Relaxed structures from a DFT study of HfCp(NMe2)3 adsorbed on TiN(111), with a full layer of NH in the places of the next N

They can include metastable forms and reference structures, such as a clean host or a free molecule. Learned potentials proposed many of the starting structures, and made any amorphous part.

A slab (C11H42HfN79O19Ti76), relaxed in r2SCAN+rVV10 with the first 76 atoms held:
228
Lattice="13.0203 0 0 -6.5102 11.2759 0 0 0 34" pbc="T T F"
O 1.713 0.198 5
O 6.853 0.791 5
O 11.992 1.385 5
O 4.112 1.978 5
O 9.251 2.572 5
O 1.371 3.165 5
O 6.51 3.759 5
O -1.371 4.352 5
O 3.769 4.946 5
O 8.909 5.539 5
O 1.028 6.133 5
O 6.168 6.726 5
O -1.713 7.319 5
O 3.426 7.913 5
O -4.454 8.506 5
O 0.685 9.1 5
O 5.825 9.693 5
O -2.056 10.287 5
O 3.084 10.88 5
Ti 3.426 0.396 5.95
Ti 8.566 0.989 5.95
Ti 0.685 1.583 5.95
Ti 5.825 2.176 5.95
Ti 10.964 2.769 5.95
Ti 3.084 3.363 5.95
Ti 8.223 3.957 5.95
Ti 0.343 4.55 5.95
Ti 5.482 5.143 5.95
Ti -2.398 5.737 5.95
Ti 2.741 6.33 5.95
Ti 7.881 6.924 5.95
Ti 0 7.517 5.95
Ti 5.14 8.111 5.95
Ti -2.741 8.704 5.95
Ti 2.398 9.298 5.95
Ti -5.482 9.891 5.95
Ti -0.343 10.485 5.95
Ti 4.797 11.078 5.95
N 0 0 7.17
N 5.14 0.594 7.17
N 10.279 1.187 7.17
N 2.398 1.78 7.17
N 7.538 2.374 7.17
N -0.343 2.967 7.17
N 4.797 3.561 7.17
N 9.937 4.154 7.17
N 2.056 4.748 7.17
N 7.195 5.341 7.17
N -0.685 5.935 7.17
N 4.454 6.528 7.17
N -3.426 7.122 7.17
N 1.713 7.715 7.17
N 6.853 8.309 7.17
N -1.028 8.902 7.17
N 4.112 9.495 7.17
N -3.769 10.089 7.17
N 1.371 10.682 7.17
Ti 1.713 0.198 8.389
Ti 6.853 0.791 8.389
Ti 11.992 1.385 8.389
Ti 4.112 1.978 8.389
Ti 9.251 2.572 8.389
Ti 1.371 3.165 8.389
Ti 6.51 3.759 8.389
Ti -1.371 4.352 8.389
Ti 3.769 4.946 8.389
Ti 8.909 5.539 8.389
Ti 1.028 6.133 8.389
Ti 6.168 6.726 8.389
Ti -1.713 7.319 8.389
Ti 3.426 7.913 8.389
Ti -4.454 8.506 8.389
Ti 0.685 9.1 8.389
Ti 5.825 9.693 8.389
Ti -2.056 10.287 8.389
Ti 3.084 10.88 8.389
N 3.427 0.396 9.609
N 8.567 0.989 9.611
N 0.685 1.583 9.609
N 5.826 2.176 9.61
N 10.965 2.769 9.612
N 3.085 3.363 9.609
N 8.225 3.956 9.61
N 0.343 4.55 9.61
N 5.483 5.144 9.609
N -2.397 5.736 9.61
N 2.742 6.33 9.608
N 7.881 6.923 9.608
N 0 7.517 9.609
N 5.141 8.11 9.608
N -2.739 8.704 9.609
N 2.399 9.298 9.61
N -5.482 9.891 9.608
N -0.342 10.485 9.61
N 4.797 11.079 9.61
Ti 0.003 0.001 10.834
Ti 5.142 0.593 10.834
Ti 10.282 1.188 10.836
Ti 2.402 1.782 10.828
Ti 7.541 2.372 10.837
Ti -0.342 2.968 10.834
Ti 4.798 3.563 10.829
Ti 9.939 4.154 10.835
Ti 2.058 4.747 10.831
Ti 7.197 5.341 10.828
Ti -0.683 5.936 10.831
Ti 4.456 6.529 10.831
Ti -3.427 7.12 10.83
Ti 1.714 7.713 10.829
Ti 6.854 8.309 10.833
Ti -1.025 8.901 10.833
Ti 4.117 9.493 10.825
Ti -3.767 10.089 10.825
Ti 1.369 10.683 10.833
N 1.715 0.198 12.045
N 4.111 1.98 12.048
N 1.371 3.165 12.05
N 6.509 3.761 12.047
N 3.771 4.944 12.05
N 8.909 5.54 12.049
N -1.711 7.318 12.049
N 3.43 7.911 12.045
N -4.453 8.505 12.046
N -2.054 10.287 12.049
N 3.085 10.882 12.046
N 6.854 0.788 12.059
N 11.991 1.386 12.055
N 9.254 2.569 12.058
N -1.37 4.35 12.054
N 1.028 6.133 12.05
N 6.168 6.725 12.051
N 0.682 9.1 12.05
N 5.823 9.691 12.051
Ti 3.419 0.392 13.275
Ti 8.561 0.993 13.301
Ti 0.684 1.586 13.28
Ti 5.82 2.175 13.277
Ti 10.962 2.764 13.304
Ti 3.084 3.361 13.284
Ti 8.227 3.961 13.276
Ti 0.344 4.554 13.28
Ti 5.484 5.141 13.284
Ti -2.393 5.741 13.281
Ti 2.745 6.327 13.277
Ti 7.883 6.919 13.28
Ti 0.006 7.521 13.29
Ti 5.14 8.112 13.291
Ti -2.743 8.705 13.273
Ti 2.401 9.296 13.258
Ti -5.48 9.884 13.273
Ti -0.339 10.489 13.3
Ti 4.802 11.072 13.285
N 7.534 2.381 14.344
N 1.72 7.716 14.345
N -1.033 8.902 14.349
N -6.503 11.273 14.341
N 5.135 0.593 14.357
N 10.278 1.178 14.365
N 2.397 1.777 14.355
N -0.339 2.968 14.357
N 4.799 3.558 14.357
N 9.937 4.157 14.358
N 2.057 4.747 14.353
N 7.197 5.339 14.357
N -0.683 5.936 14.358
N 4.453 6.528 14.357
N -3.425 7.122 14.352
N 6.856 8.307 14.354
N 4.105 9.495 14.353
N -3.771 10.087 14.352
N 1.378 10.678 14.358
H -6.416 11.26 15.35
H 5.056 0.615 15.369
H 10.287 1.06 15.373
H 2.4 1.78 15.37
H 7.476 2.472 15.351
H -0.316 2.999 15.371
H 4.804 3.558 15.372
H 9.939 4.2 15.372
H 2.064 4.753 15.368
H 7.199 5.337 15.371
H -0.675 5.935 15.373
H 4.459 6.523 15.372
H -3.425 7.125 15.367
H 1.795 7.716 15.356
H 6.87 8.29 15.368
H -1.077 8.896 15.361
H 4.033 9.502 15.365
H -3.771 10.08 15.367
H 1.472 10.573 15.364
H 6.952 0.769 16.578
H 12.152 1.208 16.604
H 0.43 8.344 16.683
H 5.667 10.005 16.666
H 9.107 2.317 16.796
H -0.096 9.95 17.181
C 7.367 1.133 17.508
C 0.371 9.032 17.539
C 11.804 1.166 17.647
C 8.508 1.959 17.622
H 2.542 7.42 17.551
C 5.275 10.065 17.692
H 11.247 2.082 17.844
H 4.678 9.163 17.857
N 4.486 11.268 17.9
N 1.678 9.282 18.111
H -0.321 1.176 18.289
H -0.306 8.566 18.275
H 6.134 10.023 18.381
C 2.291 8.006 18.45
Hf 2.623 11.015 18.71
C 6.888 0.865 18.816
C 8.74 2.198 18.997
H 3.203 8.145 19.034
H 6.036 0.25 19.067
H 1.608 7.39 19.055
H 9.547 2.779 19.419
C 7.735 1.525 19.736
H 5.166 11.16 20.544
N 3.216 10.398 20.566
H 7.642 1.513 20.812
H 1.336 9.543 20.952
C 4.448 10.731 21.245
C 2.26 9.804 21.477
H 4.906 9.839 21.7
H 2.657 8.881 21.928
H 10.801 0.181 22.059
H 1.998 10.48 22.306

A slab (C11H42HfN79O19Ti76), relaxed in r2SCAN+rVV10 with the first 76 atoms held:
228
Lattice="13.0203 0 0 -6.5102 11.2759 0 0 0 34" pbc="T T F"
O 1.713 0.198 5
O 6.853 0.791 5
O 11.992 1.385 5
O 4.112 1.978 5
O 9.251 2.572 5
O 1.371 3.165 5
O 6.51 3.759 5
O -1.371 4.352 5
O 3.769 4.946 5
O 8.909 5.539 5
O 1.028 6.133 5
O 6.168 6.726 5
O -1.713 7.319 5
O 3.426 7.913 5
O -4.454 8.506 5
O 0.685 9.1 5
O 5.825 9.693 5
O -2.056 10.287 5
O 3.084 10.88 5
Ti 3.426 0.396 5.95
Ti 8.566 0.989 5.95
Ti 0.685 1.583 5.95
Ti 5.825 2.176 5.95
Ti 10.964 2.769 5.95
Ti 3.084 3.363 5.95
Ti 8.223 3.957 5.95
Ti 0.343 4.55 5.95
Ti 5.482 5.143 5.95
Ti -2.398 5.737 5.95
Ti 2.741 6.33 5.95
Ti 7.881 6.924 5.95
Ti 0 7.517 5.95
Ti 5.14 8.111 5.95
Ti -2.741 8.704 5.95
Ti 2.398 9.298 5.95
Ti -5.482 9.891 5.95
Ti -0.343 10.485 5.95
Ti 4.797 11.078 5.95
N 0 0 7.17
N 5.14 0.594 7.17
N 10.279 1.187 7.17
N 2.398 1.78 7.17
N 7.538 2.374 7.17
N -0.343 2.967 7.17
N 4.797 3.561 7.17
N 9.937 4.154 7.17
N 2.056 4.748 7.17
N 7.195 5.341 7.17
N -0.685 5.935 7.17
N 4.454 6.528 7.17
N -3.426 7.122 7.17
N 1.713 7.715 7.17
N 6.853 8.309 7.17
N -1.028 8.902 7.17
N 4.112 9.495 7.17
N -3.769 10.089 7.17
N 1.371 10.682 7.17
Ti 1.713 0.198 8.389
Ti 6.853 0.791 8.389
Ti 11.992 1.385 8.389
Ti 4.112 1.978 8.389
Ti 9.251 2.572 8.389
Ti 1.371 3.165 8.389
Ti 6.51 3.759 8.389
Ti -1.371 4.352 8.389
Ti 3.769 4.946 8.389
Ti 8.909 5.539 8.389
Ti 1.028 6.133 8.389
Ti 6.168 6.726 8.389
Ti -1.713 7.319 8.389
Ti 3.426 7.913 8.389
Ti -4.454 8.506 8.389
Ti 0.685 9.1 8.389
Ti 5.825 9.693 8.389
Ti -2.056 10.287 8.389
Ti 3.084 10.88 8.389
N 3.428 0.395 9.61
N 8.567 0.988 9.609
N 0.687 1.583 9.608
N 5.825 2.176 9.609
N 10.965 2.77 9.609
N 3.085 3.363 9.61
N 8.224 3.957 9.609
N 0.343 4.55 9.609
N 5.482 5.144 9.609
N -2.398 5.737 9.61
N 2.742 6.331 9.61
N 7.882 6.924 9.61
N 0.001 7.518 9.61
N 5.14 8.111 9.609
N -2.74 8.704 9.61
N 2.399 9.298 9.61
N -5.481 9.891 9.609
N -0.341 10.484 9.61
N 4.798 11.078 9.609
Ti 5.144 0.59 10.829
Ti 10.28 1.189 10.826
Ti 2.401 1.781 10.832
Ti 7.539 2.373 10.829
Ti -0.341 2.965 10.834
Ti 4.8 3.561 10.834
Ti 9.94 4.155 10.833
Ti 2.06 4.746 10.829
Ti 7.195 5.341 10.826
Ti -0.686 5.935 10.83
Ti 4.457 6.53 10.836
Ti -3.424 7.121 10.834
Ti 1.717 7.718 10.831
Ti 6.857 8.31 10.828
Ti -1.027 8.902 10.835
Ti 4.112 9.495 10.833
Ti -3.767 10.089 10.831
Ti 1.372 10.683 10.835
Ti -6.507 11.275 10.828
N 1.714 0.197 12.049
N 11.994 1.386 12.047
N 4.112 1.978 12.049
N 9.252 2.57 12.047
N 6.51 3.759 12.048
N 8.911 5.54 12.05
N 1.029 6.133 12.042
N 6.169 6.726 12.049
N -4.453 8.506 12.05
N 5.828 9.693 12.046
N 3.083 10.88 12.05
N 6.853 0.789 12.051
N 1.376 3.164 12.051
N -1.374 4.354 12.052
N 3.769 4.943 12.054
N -1.714 7.316 12.056
N 3.425 7.917 12.055
N 0.689 9.099 12.055
N -2.054 10.286 12.052
Ti 3.432 0.392 13.276
Ti 8.569 0.99 13.282
Ti 0.693 1.581 13.283
Ti 5.827 2.17 13.276
Ti 10.964 2.772 13.284
Ti 3.081 3.368 13.299
Ti 8.217 3.956 13.269
Ti 0.341 4.546 13.266
Ti 5.482 5.138 13.287
Ti -2.392 5.738 13.304
Ti 2.744 6.333 13.278
Ti 7.877 6.922 13.278
Ti -0.001 7.517 13.28
Ti 5.141 8.117 13.28
Ti -2.74 8.703 13.285
Ti 2.4 9.291 13.303
Ti -5.48 9.892 13.283
Ti -0.34 10.483 13.288
Ti 4.801 11.088 13.267
N -0.338 2.965 14.343
N 2.049 4.754 14.35
N 4.458 6.526 14.346
N 4.12 9.503 14.348
N 0.001 0.001 14.353
N 5.141 0.594 14.356
N 10.282 1.188 14.355
N 2.401 1.778 14.358
N 7.539 2.374 14.35
N 4.8 3.557 14.358
N 9.93 4.151 14.351
N 7.196 5.339 14.354
N -0.674 5.93 14.356
N -3.431 7.121 14.356
N 1.71 7.706 14.362
N 6.852 8.309 14.356
N -1.027 8.901 14.356
N -3.768 10.088 14.354
N 1.374 10.684 14.36
H 5.143 0.592 15.371
H 10.284 1.188 15.37
H 2.455 1.727 15.369
H 7.538 2.373 15.365
H -0.342 2.95 15.356
H 4.832 3.496 15.37
H 9.839 4.139 15.36
H 1.977 4.825 15.358
H 7.203 5.332 15.369
H -0.562 5.9 15.366
H 4.483 6.564 15.357
H -3.47 7.142 15.369
H 1.659 7.622 15.373
H 6.856 8.309 15.37
H -1.022 8.885 15.371
H 4.181 9.6 15.354
H -3.759 10.09 15.369
H 1.382 10.704 15.374
H -6.506 11.274 15.368
H 3.403 8.203 16.429
H -1.605 4.138 16.536
H 3.667 4.864 16.747
H 1.587 3.205 16.831
H -1.978 6.524 16.769
H 1.078 9.143 17.021
H 4.095 6.982 17.501
C 3.444 7.855 17.469
C -1.243 4.142 17.573
C 3.196 4.497 17.649
H -0.573 3.292 17.698
C 2.096 3.614 17.693
C -1.551 6.475 17.781
N -0.586 5.391 17.898
H -1.097 7.445 17.989
N 2.124 7.554 17.984
C 1.338 8.778 18.028
H 3.925 8.649 18.064
H -2.117 3.977 18.225
H -2.386 6.341 18.487
H 1.898 9.581 18.532
H 0.413 8.635 18.591
Hf 1.263 5.822 18.686
C 3.549 4.823 18.982
C 1.764 3.394 19.052
H 4.342 5.489 19.288
H 0.96 2.776 19.422
C 2.668 4.136 19.85
N 0.623 6.553 20.484
H -1.143 5.425 20.581
H 2.294 7.794 20.756
H 2.674 4.182 20.929
C -0.511 6.041 21.223
C 1.453 7.391 21.325
H -1.127 6.86 21.623
H 0.88 8.241 21.728
H -0.2 5.426 22.084
H 1.858 6.84 22.19

A slab (C11H42HfN79O19Ti76), relaxed in r2SCAN+rVV10 with the first 76 atoms held:
228
Lattice="13.0203 0 0 -6.5102 11.2759 0 0 0 34" pbc="T T F"
O 1.713 0.198 5
O 6.853 0.791 5
O 11.992 1.385 5
O 4.112 1.978 5
O 9.251 2.572 5
O 1.371 3.165 5
O 6.51 3.759 5
O -1.371 4.352 5
O 3.769 4.946 5
O 8.909 5.539 5
O 1.028 6.133 5
O 6.168 6.726 5
O -1.713 7.319 5
O 3.426 7.913 5
O -4.454 8.506 5
O 0.685 9.1 5
O 5.825 9.693 5
O -2.056 10.287 5
O 3.084 10.88 5
Ti 3.426 0.396 5.95
Ti 8.566 0.989 5.95
Ti 0.685 1.583 5.95
Ti 5.825 2.176 5.95
Ti 10.964 2.769 5.95
Ti 3.084 3.363 5.95
Ti 8.223 3.957 5.95
Ti 0.343 4.55 5.95
Ti 5.482 5.143 5.95
Ti -2.398 5.737 5.95
Ti 2.741 6.33 5.95
Ti 7.881 6.924 5.95
Ti 0 7.517 5.95
Ti 5.14 8.111 5.95
Ti -2.741 8.704 5.95
Ti 2.398 9.298 5.95
Ti -5.482 9.891 5.95
Ti -0.343 10.485 5.95
Ti 4.797 11.078 5.95
N 0 0 7.17
N 5.14 0.594 7.17
N 10.279 1.187 7.17
N 2.398 1.78 7.17
N 7.538 2.374 7.17
N -0.343 2.967 7.17
N 4.797 3.561 7.17
N 9.937 4.154 7.17
N 2.056 4.748 7.17
N 7.195 5.341 7.17
N -0.685 5.935 7.17
N 4.454 6.528 7.17
N -3.426 7.122 7.17
N 1.713 7.715 7.17
N 6.853 8.309 7.17
N -1.028 8.902 7.17
N 4.112 9.495 7.17
N -3.769 10.089 7.17
N 1.371 10.682 7.17
Ti 1.713 0.198 8.389
Ti 6.853 0.791 8.389
Ti 11.992 1.385 8.389
Ti 4.112 1.978 8.389
Ti 9.251 2.572 8.389
Ti 1.371 3.165 8.389
Ti 6.51 3.759 8.389
Ti -1.371 4.352 8.389
Ti 3.769 4.946 8.389
Ti 8.909 5.539 8.389
Ti 1.028 6.133 8.389
Ti 6.168 6.726 8.389
Ti -1.713 7.319 8.389
Ti 3.426 7.913 8.389
Ti -4.454 8.506 8.389
Ti 0.685 9.1 8.389
Ti 5.825 9.693 8.389
Ti -2.056 10.287 8.389
Ti 3.084 10.88 8.389
N 3.427 0.396 9.609
N 8.568 0.988 9.609
N 0.686 1.583 9.61
N 5.826 2.176 9.61
N 10.966 2.769 9.609
N 3.085 3.364 9.609
N 8.224 3.956 9.609
N 0.344 4.551 9.61
N 5.484 5.143 9.609
N -2.397 5.737 9.61
N 2.741 6.33 9.61
N 7.881 6.923 9.609
N 0.001 7.517 9.611
N 5.141 8.111 9.609
N -2.74 8.704 9.61
N 2.399 9.298 9.61
N -5.482 9.892 9.609
N -0.342 10.484 9.61
N 4.798 11.079 9.61
Ti 0.002 0 10.832
Ti 5.14 0.594 10.829
Ti 10.281 1.188 10.834
Ti 2.4 1.781 10.83
Ti 7.541 2.371 10.828
Ti -0.339 2.971 10.829
Ti 4.799 3.561 10.833
Ti 9.94 4.154 10.83
Ti 2.058 4.747 10.835
Ti 7.197 5.341 10.832
Ti -0.683 5.935 10.835
Ti 4.459 6.525 10.827
Ti -3.426 7.12 10.828
Ti 1.713 7.715 10.832
Ti 6.858 8.31 10.833
Ti -1.025 8.9 10.834
Ti 4.115 9.499 10.829
Ti -3.766 10.091 10.829
Ti 1.372 10.682 10.836
N 1.714 0.197 12.05
N 6.854 0.792 12.05
N 11.993 1.384 12.049
N 4.112 1.977 12.049
N 9.253 2.57 12.048
N 6.51 3.757 12.049
N 8.911 5.54 12.049
N 6.169 6.721 12.05
N 3.427 7.912 12.04
N -4.455 8.506 12.049
N -2.056 10.288 12.048
N 1.371 3.166 12.05
N -1.368 4.352 12.051
N 3.773 4.946 12.053
N 1.028 6.135 12.056
N -1.71 7.319 12.052
N 0.684 9.096 12.055
N 5.826 9.697 12.051
N 3.088 10.88 12.055
Ti 3.427 0.396 13.284
Ti 8.572 0.991 13.287
Ti 0.688 1.587 13.274
Ti 5.831 2.173 13.279
Ti 10.971 2.773 13.277
Ti 3.086 3.361 13.28
Ti 8.229 3.951 13.27
Ti 0.345 4.552 13.289
Ti 5.479 5.146 13.297
Ti -2.398 5.738 13.282
Ti 2.746 6.327 13.28
Ti 7.881 6.919 13.286
Ti 0.009 7.521 13.305
Ti 5.144 8.108 13.262
Ti -2.748 8.702 13.271
Ti 2.398 9.3 13.278
Ti -5.484 9.895 13.288
Ti -0.345 10.484 13.281
Ti 4.796 11.073 13.298
N 6.851 8.31 14.345
N 4.111 9.484 14.348
N 1.372 10.684 14.348
N 0.002 0.002 14.358
N 5.141 0.591 14.356
N 10.283 1.19 14.358
N 2.4 1.78 14.354
N 7.541 2.374 14.355
N -0.341 2.966 14.356
N 4.8 3.556 14.354
N 9.938 4.153 14.351
N 2.059 4.746 14.354
N 7.199 5.335 14.35
N -0.686 5.935 14.361
N 4.454 6.536 14.354
N -3.427 7.121 14.356
N 1.726 7.716 14.358
N -1.034 8.904 14.351
N -3.768 10.088 14.355
H 0.022 0.082 15.369
H 5.141 0.591 15.371
H 10.32 1.243 15.371
H 2.396 1.782 15.369
H 7.544 2.376 15.37
H -0.337 2.963 15.37
H 4.786 3.508 15.367
H 9.94 4.147 15.365
H 2.082 4.746 15.369
H 7.239 5.244 15.359
H -0.705 5.926 15.375
H 4.461 6.637 15.366
H -3.425 7.12 15.371
H 1.856 7.711 15.366
H 6.848 8.294 15.357
H -1.128 8.909 15.36
H 4.108 9.374 15.356
H -3.765 10.087 15.37
H 1.336 10.675 15.36
H 0.499 8.809 16.479
H 6.86 6.645 16.638
H 5.067 5.103 16.727
H 5.824 9.893 16.824
H 3.318 10.795 16.762
H 0.967 6.358 16.944
C 0.872 9.018 17.49
H 1.293 10.023 17.485
C 6.579 6.998 17.64
C 4.757 5.497 17.706
H 6.927 8.025 17.74
C 5.211 10.097 17.691
C 3.88 10.569 17.658
H 3.675 5.374 17.776
N 5.151 6.891 17.856
N 1.851 8.036 17.914
C 1.219 6.724 17.952
H 0.003 9.023 18.167
H 1.865 5.987 18.434
H 7.139 6.385 18.366
H 5.217 4.864 18.481
H 0.284 6.756 18.532
Hf 3.774 8.207 18.632
C 5.572 9.903 19.047
C 3.417 10.667 18.994
H 2.433 10.984 19.307
H 6.521 9.536 19.41
C 4.465 10.26 19.853
N 3.479 7.243 20.41
H 5.381 6.366 20.517
H 1.533 7.984 20.67
H 4.424 10.218 20.931
C 4.516 6.562 21.154
C 2.319 7.486 21.242
H 4.158 5.598 21.547
H 1.906 6.545 21.635
H 4.86 7.15 22.021
H 2.558 8.118 22.114

A slab (C11H42HfN79O19Ti76), relaxed in r2SCAN+rVV10 with the first 76 atoms held:
228
Lattice="13.0203 0 0 -6.5102 11.2759 0 0 0 34" pbc="T T F"
O 1.713 0.198 5
O 6.853 0.791 5
O 11.992 1.385 5
O 4.112 1.978 5
O 9.251 2.572 5
O 1.371 3.165 5
O 6.51 3.759 5
O -1.371 4.352 5
O 3.769 4.946 5
O 8.909 5.539 5
O 1.028 6.133 5
O 6.168 6.726 5
O -1.713 7.319 5
O 3.426 7.913 5
O -4.454 8.506 5
O 0.685 9.1 5
O 5.825 9.693 5
O -2.056 10.287 5
O 3.084 10.88 5
Ti 3.426 0.396 5.95
Ti 8.566 0.989 5.95
Ti 0.685 1.583 5.95
Ti 5.825 2.176 5.95
Ti 10.964 2.769 5.95
Ti 3.084 3.363 5.95
Ti 8.223 3.957 5.95
Ti 0.343 4.55 5.95
Ti 5.482 5.143 5.95
Ti -2.398 5.737 5.95
Ti 2.741 6.33 5.95
Ti 7.881 6.924 5.95
Ti 0 7.517 5.95
Ti 5.14 8.111 5.95
Ti -2.741 8.704 5.95
Ti 2.398 9.298 5.95
Ti -5.482 9.891 5.95
Ti -0.343 10.485 5.95
Ti 4.797 11.078 5.95
N 0 0 7.17
N 5.14 0.594 7.17
N 10.279 1.187 7.17
N 2.398 1.78 7.17
N 7.538 2.374 7.17
N -0.343 2.967 7.17
N 4.797 3.561 7.17
N 9.937 4.154 7.17
N 2.056 4.748 7.17
N 7.195 5.341 7.17
N -0.685 5.935 7.17
N 4.454 6.528 7.17
N -3.426 7.122 7.17
N 1.713 7.715 7.17
N 6.853 8.309 7.17
N -1.028 8.902 7.17
N 4.112 9.495 7.17
N -3.769 10.089 7.17
N 1.371 10.682 7.17
Ti 1.713 0.198 8.389
Ti 6.853 0.791 8.389
Ti 11.992 1.385 8.389
Ti 4.112 1.978 8.389
Ti 9.251 2.572 8.389
Ti 1.371 3.165 8.389
Ti 6.51 3.759 8.389
Ti -1.371 4.352 8.389
Ti 3.769 4.946 8.389
Ti 8.909 5.539 8.389
Ti 1.028 6.133 8.389
Ti 6.168 6.726 8.389
Ti -1.713 7.319 8.389
Ti 3.426 7.913 8.389
Ti -4.454 8.506 8.389
Ti 0.685 9.1 8.389
Ti 5.825 9.693 8.389
Ti -2.056 10.287 8.389
Ti 3.084 10.88 8.389
N 3.426 0.396 9.609
N 8.568 0.989 9.61
N 0.686 1.583 9.61
N 5.826 2.176 9.609
N 10.964 2.769 9.61
N 3.083 3.363 9.609
N 8.224 3.957 9.61
N 0.344 4.55 9.609
N 5.483 5.144 9.61
N -2.398 5.737 9.609
N 2.742 6.33 9.609
N 7.881 6.925 9.61
N 0.002 7.518 9.608
N 5.141 8.111 9.61
N -2.741 8.705 9.61
N 2.4 9.298 9.61
N -5.482 9.891 9.61
N -0.341 10.485 9.609
N 4.797 11.078 9.61
Ti 0.001 0 10.832
Ti 5.141 0.591 10.831
Ti 10.282 1.188 10.837
Ti 2.401 1.781 10.834
Ti 7.543 2.373 10.829
Ti -0.342 2.969 10.829
Ti 4.795 3.562 10.827
Ti 9.938 4.155 10.835
Ti 2.058 4.747 10.833
Ti 7.198 5.344 10.831
Ti -0.681 5.936 10.826
Ti 4.456 6.529 10.834
Ti -3.426 7.123 10.833
Ti 1.716 7.716 10.83
Ti 6.855 8.31 10.835
Ti -1.025 8.901 10.829
Ti 4.116 9.494 10.831
Ti -3.768 10.091 10.831
Ti 1.373 10.684 10.831
N 6.857 0.789 12.048
N 4.108 1.98 12.05
N 6.512 3.761 12.041
N -1.368 4.351 12.047
N 1.028 6.133 12.048
N -1.71 7.321 12.046
N 0.687 9.1 12.049
N -2.055 10.288 12.049
N 1.714 0.197 12.05
N 11.992 1.385 12.051
N 9.251 2.572 12.057
N 1.372 3.166 12.051
N 3.769 4.943 12.052
N 8.906 5.541 12.053
N 6.171 6.726 12.054
N 3.428 7.913 12.051
N -4.455 8.505 12.053
N 5.825 9.693 12.053
N 3.084 10.881 12.052
Ti 3.427 0.399 13.288
Ti 8.563 0.993 13.296
Ti 0.681 1.584 13.275
Ti 5.821 2.175 13.258
Ti 10.964 2.766 13.288
Ti 3.089 3.366 13.299
Ti 8.228 3.959 13.288
Ti 0.34 4.549 13.28
Ti 5.481 5.141 13.279
Ti -2.393 5.742 13.267
Ti 2.741 6.332 13.279
Ti 7.883 6.918 13.302
Ti 0.002 7.518 13.283
Ti 5.141 8.11 13.289
Ti -2.738 8.711 13.276
Ti 2.402 9.296 13.277
Ti -5.48 9.892 13.284
Ti -0.339 10.484 13.282
Ti 4.799 11.075 13.284
N 5.145 0.595 14.343
N 7.529 2.378 14.345
N -3.416 7.124 14.347
N 0.001 0 14.354
N 10.28 1.184 14.359
N 2.396 1.781 14.355
N -0.343 2.968 14.356
N 4.806 3.558 14.352
N 9.941 4.157 14.351
N 2.052 4.75 14.354
N 7.192 5.332 14.359
N -0.687 5.935 14.354
N 4.454 6.527 14.353
N 1.714 7.714 14.354
N 6.855 8.308 14.361
N -1.026 8.902 14.354
N 4.112 9.495 14.357
N -3.766 10.091 14.357
N 1.371 10.682 14.358
H 0.001 0.002 15.369
H 5.167 0.598 15.356
H 10.288 1.162 15.374
H 2.332 1.774 15.367
H 7.422 2.425 15.351
H -0.336 2.963 15.371
H 4.9 3.506 15.363
H 10.014 4.24 15.358
H 2.028 4.788 15.367
H 7.117 5.269 15.371
H -0.679 5.937 15.368
H 4.449 6.501 15.368
H -3.347 7.142 15.358
H 1.723 7.715 15.369
H 6.851 8.329 15.376
H -1.022 8.901 15.368
H 4.112 9.494 15.372
H -3.763 10.085 15.371
H 1.414 10.633 15.371
H 8.169 6.635 16.606
H 3.829 1.335 16.724
H 9.02 2.937 16.667
H 3.19 3.601 16.68
H 7.261 0.953 16.928
H 9.032 5.226 17.218
H 5.838 7.002 17.197
C 8.326 6.01 17.495
C 8.64 2.558 17.607
C 3.693 3.787 17.64
H 4.05 4.82 17.618
C 4.287 1.497 17.71
C 7.712 1.501 17.743
H 5.082 0.761 17.838
N 4.787 2.848 17.845
N 7.073 5.457 17.969
C 6.127 6.548 18.158
H 8.797 6.646 18.262
H 2.936 3.707 18.437
H 3.51 1.28 18.462
Hf 6.531 3.585 18.638
H 5.223 6.209 18.668
H 6.566 7.346 18.776
C 8.97 3.02 18.906
C 7.463 1.312 19.124
H 9.647 3.829 19.14
H 6.787 0.59 19.559
C 8.247 2.247 19.843
N 5.753 4.15 20.442
H 4.138 2.815 20.466
H 7.273 5.558 20.787
H 8.274 2.359 20.917
C 4.687 3.47 21.144
C 6.474 5.041 21.326
H 3.973 4.188 21.577
H 5.808 5.806 21.752
H 5.065 2.856 21.978
H 6.93 4.505 22.175
